Relaxed structures from a DFT study of an adatom of Al on free-standing monolayer 2H-MoS2

They can include metastable forms and reference structures, such as a clean host or a free molecule. Learned potentials proposed many of the starting structures, and made any amorphous part.

A slab (AlMo36S72, charge +1), relaxed in HSE06:
109
Lattice="18.902 0 0 -9.451 16.3696 0 0 0 19" pbc="T T F"
S 3.151 1.824 6.945
S 6.302 1.82 6.937
S 9.451 1.82 6.938
S 12.602 1.823 6.947
S 1.58 4.545 6.946
S 4.728 4.549 6.939
S 7.876 4.548 6.936
S 11.024 4.548 6.939
S 14.172 4.545 6.947
S -3.151 7.271 6.942
S 0.001 7.271 6.942
S 3.152 7.275 6.938
S 6.302 7.275 6.936
S 9.45 7.275 6.936
S 12.6 7.275 6.938
S -4.726 10.002 6.937
S -1.574 10.001 6.937
S 1.577 10.003 6.938
S 4.727 10.002 6.939
S 7.876 10.001 6.939
S 11.025 10.002 6.938
S -6.304 12.732 6.941
S -3.151 12.732 6.937
S 0.003 12.732 6.937
S 3.155 12.733 6.942
S 6.305 12.729 6.947
S 9.447 12.729 6.946
S -4.728 15.463 6.94
S -1.575 15.461 6.936
S 1.579 15.463 6.942
S 0.001 1.818 6.968
S 15.751 1.819 6.969
S -1.575 4.539 6.955
S -7.883 15.464 6.954
S 4.732 15.463 6.955
S 7.875 15.459 6.969
Mo 3.152 0.004 8.494
Mo 6.302 0.002 8.485
Mo 9.45 0.001 8.486
Mo 12.6 0.003 8.496
Mo -1.575 2.734 8.514
Mo 1.59 2.736 8.501
Mo 4.731 2.731 8.489
Mo 7.876 2.73 8.485
Mo 11.021 2.73 8.491
Mo 14.163 2.736 8.502
Mo 0.004 5.456 8.496
Mo 3.156 5.46 8.49
Mo 6.303 5.457 8.486
Mo 9.45 5.457 8.486
Mo 12.597 5.46 8.491
Mo 15.748 5.456 8.496
Mo -4.727 8.185 8.487
Mo -1.575 8.183 8.488
Mo 1.577 8.185 8.487
Mo 4.727 8.184 8.486
Mo 7.876 8.182 8.486
Mo 11.025 8.184 8.486
Mo -3.15 10.912 8.484
Mo 0.001 10.912 8.485
Mo 3.151 10.911 8.487
Mo 6.3 10.907 8.491
Mo 9.452 10.907 8.491
Mo 12.601 10.911 8.486
Mo -4.726 13.642 8.487
Mo -1.575 13.642 8.484
Mo 1.577 13.642 8.488
Mo 4.728 13.638 8.496
Mo 7.876 13.625 8.501
Mo 11.024 13.638 8.495
Mo -9.446 16.366 8.514
Mo 6.295 16.366 8.514
S 3.169 1.823 10.044
S 6.307 1.819 10.035
S 9.445 1.819 10.035
S 12.583 1.823 10.045
S 7.876 4.548 10.034
S 1.589 4.56 10.044
S 4.733 4.551 10.037
S 11.019 4.551 10.038
S 14.164 4.561 10.045
S -3.153 7.281 10.038
S 0.003 7.281 10.037
S 3.154 7.279 10.036
S 6.302 7.274 10.035
S 9.45 7.274 10.035
S 12.598 7.28 10.036
S -4.725 10.004 10.033
S -1.575 10.004 10.033
S 1.575 10.004 10.034
S 4.723 9.998 10.036
S 7.876 9.995 10.038
S 11.029 9.998 10.036
S -6.297 12.727 10.036
S -3.149 12.731 10.032
S -0.001 12.731 10.033
S 3.147 12.727 10.038
S 6.296 12.714 10.045
S 9.457 12.714 10.044
S -7.86 15.452 10.05
S -4.719 15.46 10.036
S -1.575 15.46 10.033
S 1.569 15.459 10.037
S 0.012 1.824 10.059
S 15.741 1.825 10.06
S -1.575 4.564 10.051
S 7.876 15.447 10.061
S 4.71 15.451 10.051
Al 17.326 0.922 12.064

A slab (AlMo36S72, net moment 1 μB), relaxed in HSE06:
109
Lattice="18.902 0 0 -9.451 16.3696 0 0 0 19" pbc="T T F"
S 3.154 1.82 7.049
S 6.303 1.819 7.033
S 9.451 1.82 7.026
S 12.599 1.818 7.033
S 15.748 1.82 7.049
S -1.579 4.54 7.045
S 1.579 4.54 7.045
S 4.726 4.548 7.033
S 7.876 4.547 7.024
S 11.026 4.547 7.024
S 14.175 4.548 7.033
S -3.15 7.275 7.028
S 0 7.271 7.033
S 3.15 7.275 7.028
S 6.302 7.274 7.026
S 9.451 7.275 7.024
S 12.6 7.274 7.026
S -4.725 10.004 7.028
S -1.576 10.003 7.026
S 1.576 10.003 7.026
S 4.725 10.004 7.028
S 7.875 10.001 7.033
S 11.027 10.001 7.033
S -6.309 12.731 7.045
S -3.154 12.733 7.033
S 0 12.732 7.026
S 3.154 12.733 7.033
S 6.308 12.731 7.045
S 9.451 12.727 7.049
S -4.729 15.467 7.045
S -1.576 15.459 7.028
S 1.575 15.459 7.028
S 4.729 15.467 7.045
S 0 1.815 7.082
S -7.878 15.461 7.082
S 7.878 15.461 7.082
Mo 0 -0.001 8.627
Mo 3.171 0.02 8.604
Mo 6.309 -0.001 8.581
Mo 9.451 0 8.573
Mo 12.593 -0.001 8.581
Mo 15.731 0.02 8.604
Mo 1.603 2.735 8.604
Mo 4.735 2.734 8.587
Mo 7.88 2.731 8.573
Mo 11.022 2.73 8.573
Mo 14.167 2.733 8.587
Mo 17.299 2.735 8.604
Mo -3.154 5.464 8.581
Mo 0 5.457 8.586
Mo 3.154 5.464 8.581
Mo 6.305 5.458 8.573
Mo 9.451 5.456 8.571
Mo 12.597 5.458 8.573
Mo -4.726 8.184 8.573
Mo -1.576 8.186 8.575
Mo 1.576 8.186 8.575
Mo 4.726 8.184 8.573
Mo 7.876 8.18 8.573
Mo 11.026 8.18 8.573
Mo -6.296 10.905 8.581
Mo -3.149 10.911 8.575
Mo 0 10.913 8.572
Mo 3.149 10.911 8.575
Mo 6.296 10.906 8.581
Mo 9.451 10.901 8.587
Mo -4.725 13.64 8.586
Mo -1.573 13.641 8.575
Mo 1.573 13.641 8.575
Mo 4.725 13.64 8.586
Mo 7.883 13.613 8.604
Mo 11.019 13.613 8.604
S 6.316 1.821 10.126
S 9.451 1.821 10.12
S 12.586 1.821 10.126
S 7.879 4.548 10.119
S 11.023 4.548 10.119
S -1.586 4.566 10.134
S 1.586 4.566 10.134
S 4.736 4.559 10.126
S 14.166 4.559 10.126
S -3.152 7.282 10.123
S 0 7.283 10.123
S 3.152 7.282 10.123
S 6.302 7.274 10.12
S 9.451 7.271 10.119
S 12.599 7.274 10.12
S -4.72 9.998 10.123
S -1.574 10.004 10.12
S 1.574 10.004 10.12
S 4.72 9.998 10.123
S 7.87 9.988 10.126
S 11.031 9.988 10.126
S -6.29 12.712 10.134
S -3.144 12.727 10.123
S 0 12.73 10.12
S 3.143 12.727 10.123
S 6.29 12.712 10.135
S -4.703 15.46 10.134
S -1.568 15.457 10.123
S 1.568 15.457 10.123
S 4.703 15.46 10.134
S 3.18 1.836 10.15
S 15.722 1.836 10.151
S 0 1.86 10.158
S 9.451 12.697 10.15
S -7.84 15.439 10.157
S 7.84 15.439 10.158
Al 0 0 11.976

A slab (AlMo36S72, net moment 1 μB), relaxed in HSE06:
109
Lattice="18.902 0 0 -9.451 16.3696 0 0 0 19" pbc="T T F"
S 0.006 1.823 7.023
S 3.155 1.821 7.001
S 6.302 1.82 6.989
S 9.45 1.818 6.99
S 12.597 1.821 6.999
S 15.754 1.826 7.032
S -1.572 4.544 7.01
S 1.579 4.55 7.001
S 4.727 4.548 6.99
S 7.877 4.548 6.986
S 11.026 4.55 6.991
S 14.172 4.546 7.001
S -3.15 7.274 6.995
S 0 7.274 6.994
S 3.152 7.276 6.989
S 6.302 7.276 6.986
S 9.451 7.275 6.986
S 12.602 7.277 6.989
S -4.726 10.003 6.988
S -1.575 10.002 6.989
S 1.574 10.004 6.989
S 4.724 10.003 6.99
S 7.878 10.002 6.991
S 11.028 10.004 6.989
S -6.302 12.733 6.995
S -3.151 12.732 6.989
S -0.001 12.731 6.99
S 3.152 12.731 6.996
S 6.301 12.727 6.999
S 9.448 12.728 7.001
S -7.876 15.465 7.01
S -4.726 15.461 6.994
S -1.576 15.459 6.989
S 1.575 15.462 6.996
S 4.722 15.458 7.01
S 7.883 15.459 7.032
Mo 3.158 -0.001 8.549
Mo 6.303 0 8.537
Mo 12.59 0.007 8.549
Mo 4.733 2.731 8.54
Mo 7.876 2.731 8.534
Mo 11.021 2.731 8.541
Mo -3.153 5.46 8.549
Mo 0.002 5.464 8.549
Mo 3.157 5.461 8.54
Mo 6.303 5.458 8.534
Mo 9.449 5.459 8.534
Mo 12.597 5.464 8.54
Mo -4.727 8.187 8.537
Mo -1.574 8.187 8.539
Mo 1.577 8.187 8.537
Mo 4.728 8.183 8.534
Mo 7.877 8.182 8.534
Mo 11.025 8.184 8.534
Mo -6.299 10.911 8.537
Mo -3.151 10.913 8.535
Mo -0.001 10.912 8.536
Mo 3.146 10.91 8.538
Mo 6.3 10.907 8.541
Mo 9.456 10.906 8.54
Mo -7.874 13.637 8.549
Mo -4.723 13.641 8.539
Mo -1.577 13.64 8.536
Mo 1.572 13.639 8.54
Mo 4.726 13.628 8.549
Mo -0.005 16.367 8.538
Mo 0.026 0.009 8.568
Mo -1.555 2.746 8.569
Mo 1.594 2.739 8.552
Mo 14.148 2.74 8.552
Mo 7.872 13.61 8.553
Mo 6.281 16.359 8.564
S 0.02 1.831 10.119
S 3.173 1.823 10.093
S 6.308 1.821 10.084
S 9.443 1.819 10.083
S 12.577 1.823 10.096
S 15.741 1.833 10.106
S 7.877 4.549 10.081
S -1.572 4.57 10.103
S 1.59 4.565 10.092
S 4.734 4.552 10.085
S 11.019 4.554 10.084
S 14.162 4.562 10.093
S -3.153 7.285 10.086
S 0.002 7.285 10.088
S 3.156 7.28 10.084
S 6.303 7.275 10.081
S 9.45 7.275 10.081
S 12.599 7.282 10.084
S -4.724 10.004 10.083
S -1.576 10.006 10.083
S 1.573 10.004 10.084
S 4.722 9.997 10.083
S 7.878 9.994 10.084
S 11.031 9.998 10.084
S -6.293 12.725 10.086
S -3.148 12.73 10.083
S -0.004 12.729 10.083
S 3.144 12.723 10.087
S 6.293 12.709 10.096
S 9.457 12.712 10.093
S 4.704 15.448 10.102
S 7.883 15.444 10.105
S -7.854 15.451 10.103
S -4.716 15.457 10.088
S -1.576 15.458 10.084
S 1.565 15.459 10.087
Al 17.246 0.858 12.014

A slab (AlMo36S72, charge -1, net moment 2 μB), relaxed in r2SCAN+rVV10:
109
Lattice="19.0338 0 0 -9.5169 16.4837 0 0 0 19" pbc="T T F"
S -0.001 1.826 7.133
S 3.177 1.834 7.099
S 6.346 1.832 7.084
S 9.516 1.831 7.077
S 12.687 1.832 7.084
S 15.856 1.834 7.099
S -1.59 4.572 7.096
S 1.588 4.571 7.097
S 4.76 4.578 7.084
S 7.931 4.578 7.076
S 11.102 4.578 7.076
S 14.273 4.578 7.084
S -3.173 7.325 7.08
S -0.001 7.32 7.084
S 3.172 7.324 7.08
S 6.344 7.325 7.077
S 9.516 7.324 7.076
S 12.688 7.325 7.076
S -4.76 10.072 7.08
S -1.587 10.072 7.078
S 1.586 10.072 7.078
S 4.758 10.072 7.081
S 7.931 10.07 7.084
S 11.102 10.07 7.084
S -6.352 12.82 7.096
S -3.177 12.822 7.084
S -0.001 12.82 7.078
S 3.176 12.822 7.084
S 6.351 12.82 7.096
S 9.517 12.814 7.099
S -7.936 15.569 7.133
S -4.763 15.573 7.097
S -1.587 15.567 7.08
S 1.586 15.567 7.081
S 4.762 15.573 7.096
S 7.935 15.57 7.134
Mo 6.352 0.002 8.638
Mo 9.516 0.001 8.631
Mo 12.681 0.002 8.638
Mo 7.934 2.748 8.631
Mo 11.098 2.748 8.631
Mo 4.77 2.753 8.644
Mo 14.263 2.752 8.644
Mo -0.002 5.495 8.644
Mo 3.178 5.499 8.639
Mo 6.348 5.496 8.631
Mo 9.516 5.494 8.628
Mo 12.685 5.497 8.631
Mo 15.855 5.499 8.639
Mo -1.586 8.242 8.632
Mo 1.585 8.242 8.632
Mo 4.759 8.24 8.631
Mo 7.93 8.236 8.631
Mo 11.103 8.236 8.63
Mo 14.273 8.24 8.631
Mo -3.172 10.988 8.632
Mo -0.001 10.988 8.63
Mo 3.17 10.988 8.632
Mo 6.343 10.98 8.638
Mo 9.516 10.975 8.643
Mo 12.691 10.981 8.638
Mo -4.758 13.734 8.643
Mo -1.586 13.734 8.632
Mo 1.585 13.734 8.632
Mo 4.757 13.735 8.643
Mo 0.001 0 8.685
Mo 3.19 0.021 8.66
Mo 15.841 0.022 8.659
Mo 1.614 2.751 8.66
Mo 17.419 2.753 8.66
Mo 7.94 13.706 8.659
Mo 11.094 13.707 8.66
S 3.203 1.849 10.214
S 6.359 1.835 10.19
S 9.516 1.832 10.183
S 12.674 1.835 10.19
S 15.83 1.849 10.214
S -0.001 1.875 10.224
S -1.597 4.597 10.198
S 1.595 4.596 10.197
S 4.769 4.588 10.19
S 7.934 4.58 10.182
S 11.099 4.58 10.182
S 14.263 4.588 10.189
S -3.175 7.332 10.186
S -0.001 7.332 10.187
S 3.174 7.332 10.186
S 6.345 7.325 10.183
S 9.516 7.321 10.182
S 12.688 7.325 10.183
S -4.754 10.067 10.186
S -1.585 10.073 10.183
S 1.584 10.073 10.183
S 4.753 10.067 10.185
S 7.927 10.057 10.189
S 11.106 10.058 10.189
S -6.334 12.801 10.197
S -3.168 12.816 10.187
S -0.001 12.818 10.183
S 3.166 12.817 10.187
S 6.333 12.802 10.197
S 9.517 12.784 10.214
S -7.893 15.545 10.224
S 7.893 15.546 10.221
S -4.738 15.566 10.196
S -1.58 15.565 10.186
S 1.579 15.565 10.185
S 4.737 15.566 10.197
Al 9.514 16.481 11.924

A slab (AlMo36S72, charge -1), relaxed in r2SCAN+rVV10:
109
Lattice="19.0338 0 0 -9.5169 16.4837 0 0 0 19" pbc="T T F"
S 0.007 1.835 7.098
S 3.177 1.834 7.082
S 6.348 1.834 7.074
S 9.519 1.834 7.082
S 12.69 1.835 7.098
S 15.865 1.825 7.133
S -1.579 4.571 7.094
S 1.592 4.58 7.082
S 4.762 4.58 7.073
S 7.934 4.58 7.073
S 11.105 4.581 7.081
S 14.275 4.572 7.094
S -3.168 7.322 7.081
S 0.004 7.326 7.078
S 3.177 7.327 7.074
S 6.348 7.327 7.073
S 9.52 7.327 7.073
S 12.694 7.327 7.077
S -4.755 10.075 7.075
S -1.581 10.075 7.076
S 1.591 10.076 7.079
S 4.763 10.073 7.083
S 7.934 10.073 7.082
S 11.106 10.076 7.077
S -6.345 12.826 7.082
S -3.168 12.824 7.076
S 0.009 12.826 7.083
S 3.185 12.823 7.096
S 6.349 12.818 7.099
S 9.512 12.823 7.095
S -7.933 15.576 7.095
S -4.756 15.571 7.078
S -1.581 15.57 7.079
S 1.595 15.577 7.096
S 4.767 15.572 7.135
S 7.928 15.572 7.134
Mo 3.183 0.004 8.636
Mo 6.348 0.004 8.629
Mo 9.513 0.004 8.637
Mo 1.6 2.755 8.642
Mo 4.766 2.75 8.628
Mo 7.93 2.751 8.628
Mo 11.096 2.755 8.642
Mo -3.169 5.496 8.64
Mo 0.009 5.501 8.635
Mo 3.18 5.499 8.628
Mo 6.348 5.496 8.625
Mo 9.516 5.499 8.627
Mo 12.688 5.502 8.635
Mo -4.754 8.244 8.628
Mo -1.582 8.244 8.629
Mo 1.592 8.242 8.628
Mo 4.762 8.239 8.628
Mo 7.935 8.238 8.627
Mo 11.106 8.243 8.627
Mo -6.34 10.991 8.629
Mo -3.168 10.991 8.627
Mo 0.003 10.991 8.63
Mo 3.175 10.983 8.637
Mo 6.348 10.979 8.642
Mo 9.523 10.983 8.636
Mo -7.927 13.738 8.642
Mo -4.754 13.738 8.63
Mo -1.582 13.737 8.63
Mo 1.59 13.738 8.643
Mo 0.02 0.023 8.659
Mo 12.675 0.024 8.66
Mo 15.865 0.002 8.689
Mo -1.556 2.752 8.659
Mo 14.252 2.754 8.659
Mo 4.772 13.711 8.661
Mo 7.926 13.712 8.66
S 3.191 1.837 10.187
S 6.348 1.835 10.181
S 9.506 1.838 10.187
S 0.034 1.851 10.213
S 12.663 1.852 10.213
S 15.865 1.878 10.224
S -1.572 4.598 10.195
S 1.601 4.591 10.187
S 4.765 4.582 10.179
S 7.931 4.583 10.179
S 11.095 4.592 10.186
S 14.268 4.6 10.195
S -3.168 7.334 10.183
S 0.006 7.333 10.182
S 3.178 7.326 10.18
S 6.349 7.323 10.179
S 9.52 7.327 10.179
S 12.691 7.335 10.181
S -4.753 10.075 10.179
S -1.583 10.075 10.18
S 1.585 10.069 10.183
S 4.759 10.059 10.188
S 7.939 10.059 10.187
S 11.112 10.069 10.182
S -6.335 12.819 10.184
S -3.168 12.821 10.18
S -0.002 12.819 10.185
S 3.165 12.803 10.196
S 6.349 12.786 10.214
S 9.532 12.803 10.196
S 4.722 15.547 10.226
S 7.973 15.547 10.225
S -7.906 15.569 10.196
S -4.748 15.568 10.183
S -1.59 15.568 10.184
S 1.568 15.57 10.196
Al 15.861 0 11.927

A slab (AlMo36S72, charge -2, net moment 3 μB), relaxed in r2SCAN+rVV10:
109
Lattice="19.0338 0 0 -9.5169 16.4837 0 0 0 19" pbc="T T F"
S -0.006 1.829 7.134
S 3.173 1.825 7.1
S 6.345 1.831 7.087
S 9.518 1.832 7.082
S 12.692 1.834 7.089
S 15.85 1.837 7.073
S -1.59 4.566 7.1
S 1.592 4.575 7.092
S 4.761 4.579 7.082
S 7.933 4.579 7.078
S 11.104 4.579 7.079
S 14.275 4.576 7.089
S -3.171 7.324 7.085
S -0.001 7.319 7.087
S 3.172 7.327 7.08
S 6.346 7.326 7.075
S 9.518 7.326 7.078
S 12.69 7.326 7.081
S -4.759 10.077 7.086
S -1.587 10.075 7.082
S 1.585 10.075 7.08
S 4.758 10.075 7.08
S 7.932 10.074 7.082
S 11.105 10.076 7.086
S -6.351 12.825 7.1
S -3.177 12.824 7.089
S -0.001 12.822 7.083
S 3.178 12.826 7.087
S 6.351 12.819 7.091
S 9.523 12.826 7.101
S -7.941 15.576 7.128
S -4.765 15.573 7.101
S -1.589 15.569 7.087
S 1.589 15.569 7.085
S 4.768 15.579 7.1
S 7.932 15.578 7.133
Mo 6.348 0.003 8.643
Mo 9.517 0.002 8.635
Mo 12.686 0.005 8.641
Mo 7.934 2.749 8.633
Mo 14.278 2.746 8.649
Mo 4.765 2.753 8.643
Mo 11.101 2.751 8.635
Mo 0.007 5.492 8.643
Mo 3.179 5.5 8.636
Mo 6.347 5.498 8.63
Mo 9.518 5.495 8.63
Mo 12.686 5.496 8.635
Mo 15.856 5.496 8.641
Mo -4.76 8.242 8.635
Mo -1.583 8.244 8.635
Mo 1.585 8.245 8.633
Mo 4.762 8.241 8.63
Mo 7.93 8.24 8.63
Mo 11.104 8.24 8.633
Mo -6.344 10.987 8.643
Mo -3.171 10.991 8.637
Mo 0 10.99 8.633
Mo 3.17 10.991 8.633
Mo 6.344 10.983 8.636
Mo 9.516 10.982 8.642
Mo -4.756 13.736 8.649
Mo -1.587 13.736 8.638
Mo 1.586 13.734 8.635
Mo 4.765 13.734 8.644
Mo 0.002 0 8.691
Mo 3.178 0.009 8.666
Mo 15.848 0.057 8.661
Mo 17.388 2.731 8.66
Mo 1.618 2.761 8.651
Mo 7.932 13.708 8.651
Mo 11.102 13.73 8.665
S 3.194 1.845 10.213
S 6.354 1.837 10.192
S 9.517 1.834 10.186
S 12.679 1.835 10.194
S -0.006 1.872 10.247
S -1.597 4.587 10.195
S 1.601 4.596 10.197
S 4.768 4.59 10.189
S 7.934 4.583 10.183
S 11.1 4.582 10.186
S 14.267 4.587 10.194
S -3.172 7.33 10.188
S 0.001 7.329 10.187
S 3.176 7.333 10.184
S 6.346 7.326 10.183
S 9.516 7.324 10.183
S 12.688 7.326 10.186
S -4.755 10.07 10.189
S -1.584 10.075 10.188
S 1.586 10.075 10.185
S 4.755 10.069 10.184
S 7.926 10.062 10.189
S 11.104 10.064 10.191
S -6.333 12.806 10.208
S -3.167 12.818 10.194
S 0 12.819 10.188
S 3.171 12.819 10.187
S 6.337 12.801 10.198
S 9.516 12.798 10.21
S -7.907 15.556 10.241
S -4.74 15.567 10.207
S -1.581 15.568 10.19
S 1.583 15.567 10.188
S 4.746 15.574 10.196
S 7.894 15.556 10.247
S 15.834 1.847 10.251
Al 18.908 0.085 11.927

A slab (AlMo36S72, charge -2, net moment 1 μB), relaxed in r2SCAN+rVV10:
109
Lattice="19.0338 0 0 -9.5169 16.4837 0 0 0 19" pbc="T T F"
S 3.181 1.836 7.117
S 6.346 1.833 7.103
S 9.517 1.83 7.095
S 12.688 1.833 7.103
S 15.853 1.836 7.116
S -1.587 4.573 7.116
S 1.588 4.573 7.116
S 4.761 4.578 7.103
S 7.932 4.578 7.095
S 11.102 4.579 7.095
S 14.273 4.578 7.103
S -3.173 7.325 7.099
S 0 7.321 7.102
S 3.173 7.325 7.1
S 6.344 7.326 7.094
S 9.517 7.324 7.095
S 12.69 7.326 7.094
S -4.759 10.072 7.1
S -1.586 10.073 7.098
S 1.586 10.073 7.098
S 4.759 10.072 7.1
S 7.933 10.071 7.103
S 11.102 10.071 7.103
S -6.349 12.821 7.116
S -3.176 12.823 7.102
S 0 12.82 7.098
S 3.177 12.823 7.102
S 6.35 12.821 7.116
S 9.517 12.811 7.116
S -4.762 15.571 7.116
S -1.586 15.568 7.1
S 1.586 15.568 7.1
S 4.762 15.571 7.116
S 0 1.828 7.157
S -7.933 15.569 7.158
S 7.934 15.569 7.157
Mo 9.517 0.003 8.648
Mo 7.937 2.746 8.648
Mo 11.097 2.746 8.647
Mo 6.347 5.499 8.648
Mo 9.517 5.494 8.644
Mo 12.687 5.5 8.647
Mo -1.582 8.241 8.649
Mo 1.583 8.241 8.649
Mo 4.762 8.239 8.648
Mo 7.928 8.236 8.647
Mo 11.107 8.236 8.647
Mo 14.273 8.239 8.647
Mo -3.17 10.992 8.649
Mo 0.001 10.989 8.647
Mo 3.171 10.992 8.649
Mo -1.587 13.733 8.649
Mo 1.588 13.732 8.649
Mo 0.001 0 8.703
Mo 3.197 0.031 8.679
Mo 6.353 0.003 8.656
Mo 12.682 0.003 8.656
Mo 15.837 0.031 8.678
Mo 1.626 2.752 8.679
Mo 4.769 2.753 8.662
Mo 14.265 2.752 8.661
Mo 17.408 2.753 8.678
Mo 0 5.501 8.661
Mo 3.18 5.499 8.656
Mo 15.855 5.499 8.655
Mo 6.345 10.98 8.656
Mo 9.517 10.977 8.661
Mo 12.691 10.98 8.656
Mo -4.753 13.732 8.661
Mo 4.753 13.733 8.661
Mo 7.946 13.698 8.678
Mo 11.089 13.698 8.678
S 6.36 1.836 10.205
S 9.517 1.831 10.199
S 12.675 1.837 10.205
S 0 1.879 10.237
S 3.208 1.851 10.234
S 15.826 1.852 10.233
S -1.595 4.599 10.213
S 1.595 4.599 10.213
S 4.771 4.588 10.205
S 7.935 4.58 10.196
S 11.099 4.581 10.196
S 14.264 4.588 10.205
S -3.175 7.333 10.2
S 0 7.333 10.204
S 3.176 7.333 10.2
S 6.345 7.325 10.199
S 9.517 7.321 10.196
S 12.689 7.325 10.199
S -4.753 10.066 10.2
S -1.584 10.074 10.198
S 1.584 10.074 10.198
S 4.754 10.066 10.2
S 7.929 10.057 10.205
S 11.106 10.057 10.205
S -6.331 12.801 10.213
S -3.166 12.816 10.204
S 0 12.818 10.198
S 3.167 12.817 10.204
S 6.331 12.802 10.213
S 9.517 12.779 10.233
S -7.889 15.543 10.237
S 7.891 15.544 10.237
S -4.735 15.565 10.213
S -1.578 15.566 10.201
S 1.579 15.566 10.2
S 4.736 15.565 10.213
Al 0 0 11.906

A slab (AlMo36S72, charge +1), relaxed in rev-vdW-DF2:
109
Lattice="19.0201 0 0 -9.5101 16.4719 0 0 0 19" pbc="T T F"
S 0 1.822 7.007
S 3.172 1.83 6.981
S 6.34 1.831 6.969
S 9.511 1.831 6.963
S 12.68 1.832 6.968
S 15.85 1.832 6.981
S -1.588 4.567 6.979
S 1.588 4.567 6.978
S 4.757 4.574 6.968
S 7.926 4.575 6.962
S 11.095 4.576 6.962
S 14.263 4.575 6.969
S -3.172 7.319 6.967
S 0 7.313 6.97
S 3.171 7.318 6.966
S 6.341 7.32 6.963
S 9.51 7.319 6.963
S 12.679 7.32 6.964
S -4.758 10.066 6.967
S -1.587 10.065 6.966
S 1.586 10.065 6.965
S 4.757 10.066 6.966
S 7.927 10.064 6.969
S 11.093 10.064 6.969
S -6.349 12.812 6.979
S -3.177 12.815 6.971
S 0 12.813 6.966
S 3.176 12.815 6.969
S 6.349 12.813 6.978
S 9.51 12.809 6.982
S -7.933 15.56 7.007
S -4.761 15.563 6.979
S -1.587 15.558 6.967
S 1.587 15.558 6.966
S 4.762 15.563 6.978
S 7.933 15.561 7.007
Mo 6.344 0.002 8.54
Mo 9.51 0.002 8.533
Mo 12.677 0.003 8.539
Mo 4.763 2.749 8.544
Mo 7.928 2.747 8.533
Mo 11.093 2.747 8.533
Mo 14.257 2.75 8.544
Mo 0 5.485 8.544
Mo 3.175 5.492 8.54
Mo 6.344 5.491 8.533
Mo 9.51 5.49 8.531
Mo 12.677 5.491 8.534
Mo 15.846 5.492 8.54
Mo -1.586 8.234 8.535
Mo 1.586 8.234 8.534
Mo 4.757 8.234 8.533
Mo 7.926 8.232 8.533
Mo 11.094 8.232 8.534
Mo 14.263 8.235 8.534
Mo -3.172 10.981 8.535
Mo 0 10.981 8.533
Mo 3.172 10.981 8.534
Mo 6.341 10.976 8.54
Mo 9.51 10.971 8.544
Mo 12.679 10.976 8.541
Mo -4.76 13.728 8.545
Mo -1.586 13.728 8.535
Mo 1.586 13.728 8.534
Mo 4.76 13.729 8.543
Mo 0 0 8.582
Mo 3.179 0.013 8.558
Mo 15.842 0.014 8.557
Mo 1.603 2.746 8.557
Mo 17.419 2.747 8.558
Mo 7.932 13.711 8.557
Mo 11.088 13.711 8.558
S 3.195 1.844 10.127
S 6.352 1.834 10.108
S 9.511 1.832 10.102
S 12.669 1.834 10.108
S 15.826 1.845 10.127
S 0.001 1.863 10.136
S -1.593 4.589 10.115
S 1.594 4.588 10.114
S 4.765 4.583 10.108
S 7.928 4.576 10.101
S 11.092 4.577 10.102
S 14.255 4.583 10.108
S -3.173 7.325 10.105
S 0 7.323 10.105
S 3.173 7.325 10.104
S 6.342 7.319 10.102
S 9.509 7.316 10.102
S 12.678 7.319 10.103
S -4.753 10.061 10.105
S -1.585 10.066 10.102
S 1.585 10.066 10.101
S 4.753 10.061 10.104
S 7.922 10.053 10.108
S 11.096 10.053 10.109
S -6.333 12.797 10.116
S -3.168 12.81 10.105
S 0.001 12.811 10.102
S 3.168 12.81 10.104
S 6.333 12.797 10.114
S 9.51 12.782 10.127
S -7.897 15.54 10.136
S 7.897 15.54 10.136
S -4.74 15.557 10.115
S -1.58 15.557 10.105
S 1.58 15.557 10.104
S 4.74 15.557 10.114
Al 0 -0.001 12.038
